Relaxed point defects in Ba3Ho2O5Cl2 (I4/mmm)

Each is one defect in a periodic cell, named by the atoms that it adds and removes. Nearby atoms may have rearranged, and its site needn't be the most stable one. Unless it was free, the lattice is the bulk crystal's, which may come from another functional.

Ba in place of one O atom (Ba16Cl10Ho10O24, charge +4), relaxed in r2SCAN:
60
Lattice="8.8052 -4.4026 0 -4.4026 -8.8052 0 -2.2013 -2.2013 -12.4336" pbc="T T T"
O 2.156 -10.501 -12.338
O -2.155 -2.711 -12.35
Ba 2.211 -13.208 -11.353
Ho -2.211 -11.001 -10.382
Ho -2.245 -6.737 -10.367
Ho 2.244 -6.466 -10.367
O 4.156 -11.586 -10.26
O 4.653 -6.013 -10.273
Ho 2.267 -10.467 -10.229
Ho -2.268 -2.738 -10.237
O 0.16 -11.117 -10.07
O -4.578 -10.868 -10.063
O 0.002 -6.606 -10.1
O -2.102 -8.868 -9.979
O 2.094 -4.332 -9.972
O 2.514 -8.517 -9.71
O -2.504 -4.685 -9.702
Ba -0.15 -13.103 -8.271
Ba -0.016 -8.718 -8.341
Ba 0.017 -4.49 -8.325
Ba -4.262 -8.894 -8.242
Ba 4.405 -8.806 -7.923
Cl 2.247 -11.113 -7.432
Cl 6.543 -6.495 -7.411
Cl -2.21 -10.998 -7.335
Cl -2.218 -6.685 -7.313
Cl 2.235 -6.531 -7.297
Cl 0.029 -8.817 -5.134
Cl -0.016 -4.383 -5.118
Cl 4.391 -4.405 -5.091
Cl -4.422 -8.671 -4.982
Cl 4.422 -8.963 -4.873
Ba 2.101 -11.04 -4.162
Ba -2.241 -10.962 -4.115
Ba -2.097 -6.602 -4.148
Ba 2.236 -6.64 -4.093
Ba 6.607 -6.592 -4.099
O -0.087 -11.019 -2.404
O 2.217 -8.954 -2.426
O -2.21 -8.679 -2.442
O 0.091 -6.598 -2.407
O 4.425 -6.637 -2.423
O 2.2 -4.402 -2.436
O 6.609 -4.315 -2.358
O -0.024 -2.168 -2.437
Ho 0.007 -8.813 -2.251
O -2.202 -4.489 -2.336
Ho 4.364 -4.462 -2.22
Ho 0.033 -4.342 -2.223
Ho -4.387 -8.785 -2.001
Ho 4.392 -8.828 -1.985
O 4.419 -11.011 -1.395
Ba 1.616 -11.021 -0.39
Ba -1.6 -6.592 -0.391
Ba 6.603 -6.605 -0.371
Ba 2.246 -6.498 -0.188
Ba 2.156 -2.308 -0.217
O -0.002 -8.808 -0.088
O 0.063 -4.405 -0.063
O 4.342 -4.396 -0.06

Ba in place of one O atom (Ba16Cl10Ho10O24, charge -2), loosely relaxed in r2SCAN:
60
Lattice="8.8052 -4.4026 0 -4.4026 -8.8052 0 -2.2013 -2.2013 -12.4336" pbc="T T T"
Ba -0.36 -12.52 -12.429
Ho 2.18 -11.104 -10.28
Ho -2.254 -10.924 -10.292
Ho -2.123 -6.564 -10.297
Ho 2.218 -6.623 -10.328
Ho 6.691 -6.604 -10.264
O 2.152 -4.367 -10.177
O 4.445 -11.021 -10.117
O 2.199 -8.868 -10.099
O -0.017 -11.013 -10.025
O -4.393 -10.954 -9.855
O -2.149 -8.754 -9.943
O 0.06 -6.633 -9.911
O -2.06 -4.413 -9.781
O 2.301 -13.215 -9.704
O 4.408 -6.619 -9.694
Ba 0.026 -13.244 -8.386
Ba 0.051 -8.812 -8.396
Ba 4.453 -8.81 -8.407
Ba -4.361 -8.771 -8.308
Ba 0.056 -4.4 -8.336
Cl -2.123 -11.015 -7.342
Cl 2.226 -10.946 -7.307
Cl -2.148 -6.62 -7.316
Cl 2.192 -6.63 -7.307
Cl 6.669 -6.628 -7.203
Cl -4.324 -8.821 -5.19
Cl 0.054 -8.816 -5.115
Cl 4.424 -8.758 -5.124
Cl 0.065 -4.424 -5.127
Cl 4.391 -4.413 -5.128
Ba -2.148 -11.007 -4.094
Ba -2.158 -6.569 -4.134
Ba 2.249 -6.619 -4.052
Ba 2.22 -11.039 -4.042
Ba 6.651 -6.617 -4.018
O 4.505 -11.016 -2.736
O 6.607 -4.423 -2.738
O -2.193 -8.75 -2.578
O 0.144 -2.215 -2.639
O 0.053 -6.558 -2.502
O 2.261 -4.441 -2.527
O 2.18 -8.818 -2.413
O -0.055 -10.973 -2.259
O 4.398 -6.672 -2.332
O -2.159 -4.429 -2.321
Ho 4.378 -8.909 -2.156
Ho -4.317 -8.8 -2.171
Ho -0.056 -8.724 -2.143
Ho 0.08 -4.369 -2.141
Ho 4.419 -4.426 -2.111
O 4.341 -9.008 -0.001
O -0.147 -8.48 -0.002
Ba 6.372 -7.274 -0.008
Ba -2.219 -6.627 0
Ba 2.22 -6.47 0
O 4.003 -4.497 -0.002
O 0.285 -4.383 -0.002
Ba 6.904 -4.368 0
Ba 2.265 -2.299 -0.008

Ba in place of one O atom (Ba16Cl10Ho10O24, charge -4), loosely relaxed in r2SCAN:
60
Lattice="8.8052 -4.4026 0 -4.4026 -8.8052 0 -2.2013 -2.2013 -12.4336" pbc="T T T"
Ba -0.342 -12.562 -12.423
Ba -4.53 -8.928 -12.425
Ho 2.179 -11.091 -10.283
Ho -2.233 -10.916 -10.306
Ho 2.288 -6.633 -10.325
Ho -2.147 -6.539 -10.292
Ho 6.636 -6.631 -10.204
O 2.181 -4.361 -10.115
O -0.011 -10.99 -9.993
O 4.422 -11.025 -10.04
O 2.18 -8.865 -9.986
O 0.031 -6.613 -10.004
O -4.366 -10.948 -9.902
O -2.15 -8.739 -9.927
O 2.305 -13.203 -9.672
O -2.069 -4.421 -9.66
O 4.439 -6.631 -9.594
Ba 0.024 -13.224 -8.39
Ba 0.049 -8.774 -8.412
Ba 4.437 -8.832 -8.369
Ba 0.095 -4.406 -8.362
Ba -4.349 -8.782 -8.332
Cl -2.12 -10.995 -7.323
Cl 2.201 -10.96 -7.274
Cl -2.13 -6.626 -7.289
Cl 2.186 -6.628 -7.259
Cl 6.7 -6.612 -7.173
Cl -4.284 -8.8 -5.238
Cl 4.407 -8.771 -5.153
Cl 0.083 -4.437 -5.155
Cl 4.373 -4.405 -5.172
Cl 0.056 -8.806 -5.132
Ba -2.114 -11.015 -4.071
Ba -2.149 -6.582 -4.118
Ba 6.639 -6.639 -4.052
Ba 2.221 -11.019 -4.043
Ba 2.252 -6.583 -4.027
O 4.511 -11.003 -2.772
O 6.646 -4.431 -2.846
O 0.136 -2.227 -2.745
O -2.166 -8.75 -2.536
O 4.384 -6.671 -2.45
O 0.051 -6.55 -2.524
O 2.187 -8.8 -2.444
O -2.18 -4.434 -2.394
O 2.232 -4.426 -2.427
O -0.029 -10.971 -2.322
Ho 4.378 -8.897 -2.151
Ho -4.368 -8.82 -2.23
Ho -0.036 -8.721 -2.128
Ho 0.055 -4.355 -2.146
Ho 4.492 -4.438 -2.114
O 4.359 -9.016 0.001
O -0.133 -8.463 -0.001
Ba 6.457 -7.32 -0.004
Ba 2.193 -6.374 -0.002
O 3.95 -4.487 -0.001
O 0.263 -4.36 -0.003
Ba 6.782 -4.433 -0.002
Ba 2.282 -2.35 -0.015

Ba in place of one O atom (Ba16Cl10Ho10O24, charge +3, atomic moments summing to 0.4 μB), loosely relaxed in r2SCAN:
60
Lattice="8.8052 -4.4026 0 -4.4026 -8.8052 0 -2.2013 -2.2013 -12.4336" pbc="T T T"
O 2.124 -10.597 -12.328
O -2.122 -2.631 -12.342
Ba 2.233 -13.22 -11.529
Ho -2.214 -11.001 -10.357
Ho -2.244 -6.694 -10.351
O 4.559 -6.082 -10.371
O 4.248 -11.521 -10.346
Ho 2.243 -6.509 -10.348
Ho 2.259 -10.589 -10.178
Ho 6.537 -7.031 -10.187
O 0.102 -11.058 -10.074
O -4.528 -10.923 -10.075
O -2.102 -8.844 -10.069
O 0 -6.605 -10.052
O 2.096 -4.356 -10.061
O 2.464 -8.599 -9.744
O -2.462 -4.612 -9.728
Ba -0.051 -13.112 -8.317
Ba -4.369 -8.886 -8.294
Ba -0.044 -8.729 -8.345
Ba 0.039 -4.483 -8.333
Ba 4.402 -8.813 -7.961
Cl -2.219 -11 -7.366
Cl 2.237 -10.983 -7.321
Cl -2.26 -6.687 -7.31
Cl 6.55 -6.623 -7.324
Cl 2.274 -6.534 -7.319
Cl 0.022 -8.805 -5.12
Cl -0.032 -4.411 -5.115
Cl 4.435 -4.388 -5.095
Cl -4.433 -8.702 -5.001
Cl 4.427 -8.922 -4.897
Ba -2.228 -10.969 -4.125
Ba 2.163 -11.038 -4.065
Ba -2.153 -6.597 -4.081
Ba 2.229 -6.629 -4.092
Ba 6.609 -6.598 -4.07
O -2.2 -8.72 -2.457
O 2.202 -4.395 -2.524
O -0.061 -11.022 -2.373
O 2.205 -8.891 -2.438
O 0.07 -6.589 -2.382
O 4.414 -6.628 -2.414
O -0.006 -2.176 -2.44
O -2.188 -4.436 -2.297
O 6.595 -4.383 -2.305
Ho 0.005 -8.809 -2.24
Ho 4.346 -4.466 -2.203
Ho 0.056 -4.333 -2.211
Ho -4.38 -8.807 -2.019
Ho 4.385 -8.809 -2.002
O 4.392 -11.012 -1.691
Ba 1.531 -11.045 -0.303
Ba -1.509 -6.554 -0.316
Ba 6.597 -6.597 -0.289
O -0.003 -8.802 -0.076
Ba 2.275 -6.548 -0.083
O 0.125 -4.366 -0.051
Ba 2.138 -2.265 -0.119
O 4.282 -4.433 -0.046

Ba in place of one O atom (Ba16Cl10Ho10O24, charge +1, atomic moments summing to 0.6 μB), relaxed in r2SCAN:
60
Lattice="8.8052 -4.4026 0 -4.4026 -8.8052 0 -2.2013 -2.2013 -12.4336" pbc="T T T"
O 2.149 -10.729 -12.366
O -2.249 -2.611 -12.349
Ba 2.242 -13.256 -11.633
Ho -2.201 -11.001 -10.319
Ho -2.175 -6.595 -10.304
Ho 2.169 -6.604 -10.309
Ho 2.198 -10.712 -10.179
Ho 6.57 -6.945 -10.16
O 4.374 -11.044 -10.055
O -4.462 -10.936 -10.137
O -2.198 -8.793 -10.129
O 4.419 -6.549 -10.053
O 2.183 -4.395 -10.122
O 0.009 -10.969 -9.979
O -0.002 -6.597 -9.908
O 2.201 -8.703 -9.745
O -2.205 -4.525 -9.662
Ba -0.028 -13.196 -8.356
Ba -4.389 -8.804 -8.353
Ba -0.078 -8.762 -8.311
Ba 0.071 -4.458 -8.292
Ba 4.387 -8.818 -8.193
Cl -2.232 -11.006 -7.358
Cl 2.185 -10.979 -7.279
Cl -2.232 -6.653 -7.26
Cl 2.224 -6.575 -7.273
Cl 6.629 -6.631 -7.282
Cl -4.408 -8.843 -5.119
Cl -0.005 -8.803 -5.076
Cl 4.428 -8.756 -5.072
Cl -0.009 -4.408 -5.084
Cl 4.413 -4.395 -5.095
Ba -2.218 -10.966 -4.095
Ba 2.226 -11.034 -4.091
Ba -2.216 -6.593 -4.071
Ba 2.219 -6.628 -4.082
Ba 6.614 -6.589 -4.072
O 4.407 -11.008 -2.726
O 2.204 -4.389 -2.526
O 0.03 -2.131 -2.451
O -2.193 -8.771 -2.35
O 2.208 -8.847 -2.41
O 4.375 -6.665 -2.413
O -0.079 -11.027 -2.287
O 0.1 -6.574 -2.296
O -2.166 -4.381 -2.32
O 6.575 -4.414 -2.335
Ho 0.015 -8.809 -2.212
Ho 4.35 -4.485 -2.181
Ho 0.059 -4.304 -2.176
Ho 4.412 -8.894 -2.082
Ho -4.411 -8.714 -2.053
Ba 1.468 -11.097 -0.174
Ba 6.602 -6.615 -0.215
Ba -1.392 -6.54 -0.165
Ba 2.337 -6.687 -0.146
Ba 2.087 -2.108 -0.146
O 0.063 -8.791 -0.046
O 4.316 -4.552 -0.023
O 0.091 -4.208 -0.018

Ba in place of one O atom (Ba16Cl10Ho10O24, charge -1, atomic moments summing to 0.6 μB), loosely relaxed in r2SCAN:
60
Lattice="8.8052 -4.4026 0 -4.4026 -8.8052 0 -2.2013 -2.2013 -12.4336" pbc="T T T"
Ba -0.294 -12.475 -12.43
Ba 4.698 -6.573 -12.431
Ho 2.19 -11.08 -10.276
Ho -2.258 -10.928 -10.285
Ho -2.115 -6.58 -10.288
Ho 2.186 -6.626 -10.33
Ho 6.728 -6.607 -10.27
O 4.443 -11.015 -10.162
O 2.16 -4.371 -10.19
O -0.017 -11.013 -10.069
O 2.201 -8.856 -10.067
O -2.162 -8.762 -9.939
O 0.048 -6.632 -9.885
O 2.284 -13.216 -9.761
O -4.386 -10.961 -9.834
O 4.413 -6.623 -9.789
O -2.084 -4.408 -9.828
Ba 0.039 -8.82 -8.373
Ba 4.449 -8.794 -8.4
Ba 4.426 -4.446 -8.392
Ba -4.371 -8.77 -8.305
Ba 0.045 -4.404 -8.323
Cl -2.127 -11.028 -7.343
Cl 2.227 -10.961 -7.318
Cl -2.176 -6.61 -7.317
Cl 2.208 -6.618 -7.316
Cl 6.645 -6.622 -7.218
Cl -4.353 -8.818 -5.18
Cl 0.058 -8.824 -5.112
Cl 4.42 -8.771 -5.113
Cl 0.034 -4.416 -5.124
Cl 4.411 -4.41 -5.124
Ba -2.157 -11.014 -4.112
Ba -2.169 -6.568 -4.133
Ba 2.239 -6.623 -4.071
Ba 2.216 -11.048 -4.036
Ba 6.646 -6.601 -4.028
O 4.486 -11.018 -2.676
O -2.186 -8.759 -2.602
O 2.25 -4.437 -2.553
O 6.613 -4.424 -2.64
O 0.12 -2.21 -2.596
O 0.041 -6.565 -2.503
O 2.181 -8.818 -2.369
O 4.402 -6.659 -2.362
O -2.161 -4.421 -2.277
O -0.048 -10.977 -2.249
Ho 4.388 -8.885 -2.16
Ho -4.279 -8.807 -2.162
Ho -0.059 -8.728 -2.151
Ho 0.088 -4.385 -2.15
Ho 4.387 -4.429 -2.108
O 4.384 -8.959 -0.001
O -0.127 -8.505 -0.002
Ba 6.496 -7.303 -0.008
Ba -2.21 -6.619 0
Ba 2.215 -6.487 0
O 3.967 -4.503 -0.002
O 0.275 -4.386 -0.002
Ba 2.275 -2.304 -0.006

Ba in place of one O atom (Ba16Cl10Ho10O24, charge -3, atomic moments summing to 0.9 μB), loosely relaxed in r2SCAN:
60
Lattice="8.8052 -4.4026 0 -4.4026 -8.8052 0 -2.2013 -2.2013 -12.4336" pbc="T T T"
Ba -0.386 -12.521 -12.429
Ba -4.479 -8.872 -12.426
Ba -0.003 -8.615 -12.43
Ho 2.173 -11.108 -10.277
Ho -2.243 -10.915 -10.297
Ho -2.14 -6.551 -10.299
Ho 2.268 -6.624 -10.332
Ho 6.664 -6.618 -10.214
O 2.166 -4.358 -10.156
O 4.432 -11.031 -10.071
O 2.199 -8.874 -10.075
O -0.012 -11.004 -9.997
O -4.369 -10.945 -9.853
O -2.142 -8.743 -9.93
O 0.043 -6.623 -9.949
O 2.3 -13.211 -9.678
O -2.063 -4.42 -9.717
O 4.445 -6.619 -9.624
Ba 0.016 -13.23 -8.37
Ba 0.061 -8.793 -8.402
Ba 4.442 -8.826 -8.385
Ba -4.35 -8.771 -8.301
Ba 0.087 -4.408 -8.343
Cl -2.122 -11.004 -7.315
Cl 2.218 -10.956 -7.282
Cl -2.136 -6.621 -7.29
Cl 2.188 -6.63 -7.274
Cl 6.694 -6.626 -7.164
Cl -4.294 -8.817 -5.236
Cl 4.423 -8.76 -5.152
Cl 0.082 -4.431 -5.159
Cl 4.385 -4.413 -5.155
Cl 0.057 -8.805 -5.138
Ba -2.118 -11.016 -4.091
Ba 2.212 -11.023 -4.059
Ba -2.146 -6.57 -4.146
Ba 2.263 -6.6 -4.038
Ba 6.647 -6.636 -4.04
O 4.508 -11.012 -2.769
O 6.649 -4.423 -2.811
O 0.145 -2.223 -2.695
O -2.167 -8.743 -2.582
O 0.061 -6.549 -2.518
O 2.246 -4.43 -2.483
O 2.188 -8.811 -2.44
O 4.405 -6.68 -2.355
O -2.17 -4.441 -2.366
O -0.043 -10.964 -2.277
Ho 4.373 -8.915 -2.157
Ho -4.342 -8.809 -2.217
Ho -0.043 -8.715 -2.139
Ho 0.064 -4.361 -2.14
Ho 4.472 -4.429 -2.105
O 4.331 -9.047 0
O -0.14 -8.453 -0.002
Ba 6.316 -7.29 -0.01
O 3.955 -4.49 -0.001
O 0.269 -4.378 -0.003
Ba 6.834 -4.406 0
Ba 2.261 -2.332 -0.018

Ba in place of one Cl atom (Ba16Cl9Ho10O25, charge +3), loosely relaxed in r2SCAN:
60
Lattice="8.8052 -4.4026 0 -4.4026 -8.8052 0 -2.2013 -2.2013 -12.4336" pbc="T T T"
O 2.045 -11.473 -12.381
O -6.328 -10.565 -12.425
Ba 4.151 -9.033 -12.327
Ba 0.011 -8.842 -12.303
Ho -2.338 -10.989 -10.353
Ho 2.179 -6.653 -10.357
Ho -2.108 -6.575 -10.386
Ho 6.613 -6.556 -10.397
Ho 2.092 -11.226 -10.29
O 4.389 -11.051 -10.289
O 2.194 -8.959 -10.298
O -0.11 -11.074 -10.091
O -2.196 -8.786 -10.115
O 2.105 -4.424 -10.135
O -2.199 -4.349 -9.959
O 0.034 -6.708 -9.922
O 4.411 -6.645 -9.935
O -4.51 -10.979 -9.604
O 2.143 -13.386 -9.344
Ba 4.289 -8.939 -8.546
Ba -4.193 -8.612 -8.45
Ba -0.022 -8.857 -8.369
Ba 0.079 -4.549 -8.439
Ba 4.116 -4.318 -8.437
Cl -2.189 -6.516 -7.355
Cl -2.269 -10.957 -7.301
Cl 2.188 -10.971 -7.326
Cl 2.24 -6.696 -7.346
Ba 6.685 -6.33 -6.955
Cl 4.783 -8.393 -5.358
Cl -4.709 -9.046 -5.256
Cl -0.305 -4.034 -5.277
Cl 4.683 -4.68 -5.236
Cl 0.009 -8.8 -5.148
Ba -2.171 -6.556 -4.153
Ba -2.216 -10.95 -4.111
Ba 2.144 -11.008 -4.094
Ba 2.218 -6.664 -4.064
Ba 6.615 -6.611 -3.484
O 4.41 -10.985 -2.758
O 2.22 -4.4 -2.706
O -2.225 -8.734 -2.589
O -0.003 -6.563 -2.501
O 2.17 -8.868 -2.412
O -0.074 -11.001 -2.342
Ho -0.056 -8.759 -2.171
O 6.586 -4.307 -2.22
O 0.096 -2.143 -2.213
Ho -4.362 -8.694 -2.061
O 4.384 -6.67 -2.082
Ho 0.103 -4.401 -2.091
Ho 4.34 -4.413 -2.097
Ho 4.335 -8.92 -2.029
O -2.182 -4.397 -2.031
Ba 1.959 -10.984 -0.174
Ba -2.084 -6.5 -0.151
Ba 2.26 -2.221 -0.193
O -0.219 -8.789 -0.034
O 0.406 -4.471 -0.02
O 4.196 -4.316 -0.007

Ba in place of one Cl atom (Ba16Cl9Ho10O25, charge -3, atomic moments summing to 0.8 μB), relaxed in r2SCAN:
60
Lattice="8.8052 -4.4026 0 -4.4026 -8.8052 0 -2.2013 -2.2013 -12.4336" pbc="T T T"
Ba -0.02 -13.187 -12.427
O -6.033 -11.098 -12.418
O -2.366 -10.756 -12.422
O -2.028 -6.833 -12.431
O 1.785 -6.82 -12.411
Ba -4.479 -8.9 -12.254
Ba 0.023 -8.821 -12.323
Ba -0.027 -4.486 -12.164
O 4.406 -6.617 -11.207
O 2.086 -13.166 -10.492
Ho 2.234 -10.946 -10.418
Ho -2.241 -10.988 -10.331
O 0.011 -10.877 -10.255
Ho -2.164 -6.705 -10.336
Ho 2.323 -6.621 -10.308
Ho 6.446 -6.611 -10.329
O -2.237 -4.473 -10.288
O 2.287 -4.396 -10.328
O 4.408 -11.201 -10.153
O -4.422 -10.996 -9.992
O 0.018 -6.593 -10.007
O -2.168 -8.842 -9.901
O 2.246 -8.79 -9.911
Ba 0.069 -12.979 -8.58
Ba 4.508 -9.096 -8.508
Ba 0.047 -8.793 -8.383
Ba -4.5 -8.914 -8.297
Ba -0.22 -4.264 -8.289
Cl -2.223 -11.026 -7.313
Cl 2.227 -11.027 -7.342
Cl -2.161 -6.726 -7.292
Cl 1.746 -6.435 -7.193
Ba 4.875 -6.607 -6.745
Cl 0.088 -8.919 -5.09
Cl 4.326 -9.065 -5.012
Cl -4.356 -8.716 -5.002
Cl 0.068 -4.346 -5.026
Cl 4.444 -4.148 -5.019
Ba -2.132 -6.571 -4.045
Ba 2.234 -6.618 -4.039
Ba 2.218 -2.191 -3.986
Ba 2.231 -11.043 -3.863
Ba 6.749 -6.55 -3.922
O -2.145 -8.758 -2.597
O 4.452 -6.578 -2.551
O 0.049 -6.616 -2.538
O 2.228 -4.428 -2.529
O -2.143 -4.395 -2.417
O 2.223 -8.799 -2.308
O 0.08 -2.217 -2.253
O 0.023 -11.003 -2.233
O 4.448 -10.979 -2.165
O 6.658 -4.389 -2.181
Ho -0.009 -8.774 -2.069
Ho 4.458 -8.754 -2.097
Ho 0.066 -4.458 -2.09
Ho -4.27 -8.796 -2.002
Ho 4.367 -4.425 -2.021
Ba 6.683 -6.584 -0.089
O 4.513 -8.387 -0.038

Ba in place of one Cl atom (Ba16Cl9Ho10O25, charge -2, atomic moments summing to 0.4 μB), relaxed in r2SCAN:
60
Lattice="8.8052 -4.4026 0 -4.4026 -8.8052 0 -2.2013 -2.2013 -12.4336" pbc="T T T"
Ba 0.001 -13.171 -12.413
O -6.071 -11.114 -12.407
O -2.364 -10.784 -12.42
O 1.791 -6.852 -12.428
Ba -4.482 -8.922 -12.259
Ba -0.007 -8.818 -12.346
Ba -0.02 -4.482 -12.214
O 4.41 -6.598 -11.173
O 2.105 -13.165 -10.408
Ho 2.241 -10.936 -10.409
Ho -2.244 -10.988 -10.328
Ho -2.164 -6.694 -10.344
Ho 2.316 -6.629 -10.346
Ho 6.453 -6.618 -10.311
O 2.295 -4.4 -10.277
O 0.018 -10.897 -10.211
O -2.251 -4.467 -10.22
O 4.413 -11.17 -10.105
O -4.427 -10.994 -9.989
O 0.02 -6.593 -10.04
O -2.17 -8.838 -9.938
O 2.289 -8.786 -9.883
Ba 0.053 -12.973 -8.529
Ba 4.509 -9.116 -8.427
Ba 0.046 -8.794 -8.396
Ba -4.493 -8.889 -8.319
Ba -0.177 -4.306 -8.338
Cl -2.235 -11.019 -7.319
Cl 2.198 -11.017 -7.335
Cl -2.135 -6.736 -7.299
Cl 1.877 -6.429 -7.337
Ba 4.797 -6.606 -6.603
Cl 0.088 -8.889 -5.097
Cl 0.072 -4.372 -5.08
Cl 4.311 -9.111 -5.006
Cl -4.363 -8.721 -5.023
Cl 4.424 -4.109 -5.016
Ba -2.136 -6.583 -4.041
Ba 2.202 -6.621 -4.022
Ba 6.791 -6.551 -3.98
Ba 2.214 -2.182 -3.994
Ba 2.222 -11.041 -3.855
O -2.151 -8.766 -2.578
O 4.468 -6.581 -2.611
O 0.041 -6.613 -2.516
O -2.145 -4.366 -2.462
O 2.219 -4.429 -2.532
O 2.223 -8.785 -2.307
O 0.056 -2.211 -2.297
O 0.027 -11.01 -2.221
O 6.658 -4.422 -2.212
O 4.446 -10.978 -2.143
Ho -0.01 -8.783 -2.069
Ho 4.464 -8.744 -2.104
Ho 0.053 -4.447 -2.102
Ho -4.282 -8.794 -2.002
Ho 4.373 -4.439 -2.042
Ba 6.686 -6.579 -0.072
O 4.513 -8.397 -0.035
O 0.149 -4.572 -0.008

Ba in place of one Cl atom (Ba16Cl9Ho10O25, charge -4, atomic moments summing to 0.4 μB), relaxed in r2SCAN:
60
Lattice="8.8052 -4.4026 0 -4.4026 -8.8052 0 -2.2013 -2.2013 -12.4336" pbc="T T T"
Ba -0.021 -13.163 -12.391
O -6.016 -11.097 -12.416
O -2.337 -10.739 -12.404
O -2.045 -6.85 -12.431
O 1.79 -6.825 -12.417
Ba -4.488 -8.904 -12.225
Ba 0.036 -8.792 -12.248
Ba -0.023 -4.487 -12.095
O 4.408 -6.648 -11.266
O 2.041 -13.169 -10.501
Ho 2.231 -10.95 -10.398
O -2.234 -4.476 -10.357
O 2.354 -4.391 -10.438
Ho -2.233 -10.99 -10.302
Ho -2.164 -6.708 -10.326
Ho 2.359 -6.612 -10.304
Ho 6.405 -6.605 -10.325
O 4.401 -11.261 -10.223
O 0.011 -10.869 -10.187
O 0.026 -6.608 -10.056
O -4.422 -10.988 -9.964
O 2.231 -8.786 -9.968
O -2.14 -8.844 -9.902
Ba 0.041 -12.955 -8.472
Ba 4.549 -9.17 -8.501
Ba 0.092 -8.757 -8.371
Ba -4.505 -8.9 -8.287
Ba -0.339 -4.176 -8.205
Cl -2.237 -10.969 -7.282
Cl 2.232 -11.008 -7.344
Cl -2.123 -6.773 -7.276
Cl 1.757 -6.274 -7.27
Ba 4.838 -6.676 -6.757
Cl 0.099 -8.909 -5.101
Cl 4.288 -9.121 -4.984
Cl -4.346 -8.711 -5
Cl 0.101 -4.351 -4.999
Cl 4.422 -4.151 -5.034
Ba -2.139 -6.557 -4.054
Ba 2.249 -6.621 -4.071
Ba 6.76 -6.557 -3.975
Ba 2.229 -2.186 -3.971
Ba 2.212 -11.064 -3.861
O -2.142 -8.752 -2.596
O 0.046 -6.618 -2.562
O 4.458 -6.585 -2.573
O 2.233 -4.436 -2.531
O -2.148 -4.397 -2.417
O 2.216 -8.81 -2.325
O 0.084 -2.223 -2.259
O 0.016 -11.001 -2.246
O 4.449 -10.986 -2.172
O 6.658 -4.393 -2.21
Ho -0.005 -8.763 -2.055
Ho 4.446 -8.758 -2.095
Ho 0.069 -4.465 -2.089
Ho -4.273 -8.801 -1.994
Ho 4.374 -4.434 -2.018
Ba 6.695 -6.623 -0.101
O 4.477 -8.407 -0.032

Ba in place of one Ho atom (Ba16Cl10Ho9O25, charge -1), loosely relaxed in r2SCAN:
60
Lattice="8.8052 -4.4026 0 -4.4026 -8.8052 0 -2.2013 -2.2013 -12.4336" pbc="T T T"
O 2.624 -6.553 -12.428
Ba -0.071 -8.767 -12.241
Ho 2.172 -11.008 -10.355
Ba 6.524 -6.525 -10.397
Ho -2.259 -10.975 -10.342
O 4.383 -10.994 -10.298
Ho -2.216 -6.558 -10.348
Ho 2.213 -6.568 -10.343
O -0.047 -10.904 -10.228
O -2.181 -8.765 -10.196
O 2.132 -8.795 -10.236
O 0.001 -6.635 -10.169
O 2.206 -4.364 -10.151
O -4.282 -10.949 -9.708
O -2.233 -4.533 -9.715
O 2.131 -12.977 -9.595
O 4.177 -6.609 -9.57
Ba -0.011 -8.773 -8.454
Ba -4.437 -8.771 -8.353
Ba -0.03 -4.365 -8.37
Ba 4.386 -8.783 -8.305
Ba 4.353 -4.39 -8.277
Cl -2.102 -10.947 -7.314
Cl 2.157 -10.827 -7.283
Cl -2.203 -6.7 -7.32
Cl 2.027 -6.607 -7.239
Cl 6.601 -6.626 -7.102
Cl -4.411 -8.798 -5.231
Cl 0.076 -8.8 -5.12
Cl 4.401 -8.78 -5.056
Cl 0.029 -4.475 -5.104
Cl 4.388 -4.457 -5.057
Ba 2.217 -11.026 -4.063
Ba 6.608 -6.65 -4.059
Ba -2.18 -6.609 -4.115
Ba 2.255 -2.24 -4.133
Ba 2.227 -6.621 -3.954
O -2.16 -8.83 -2.708
O 0.052 -2.251 -2.688
O 4.455 -11.039 -2.558
O 6.639 -4.454 -2.564
O 2.179 -8.844 -2.36
O -0.013 -6.583 -2.357
O 0.03 -11.019 -2.328
Ho -4.353 -8.855 -2.291
O 2.269 -4.418 -2.308
Ho -0.047 -8.788 -2.167
O 4.442 -6.656 -2.243
O -2.188 -4.415 -2.231
Ho 4.382 -8.884 -2.092
Ho 0.051 -4.369 -2.144
Ho 4.489 -4.43 -2.069
O 0.361 -0.397 -0.296
O -0.171 -8.819 -0.05
Ba 6.553 -6.712 -0.069
Ba -2.112 -6.445 -0.086
Ba 2.188 -2.207 -0.109
Ba 1.931 -10.758 -0.026
O 4.356 -9.198 -0.014
O 0.048 -4.215 -0.041
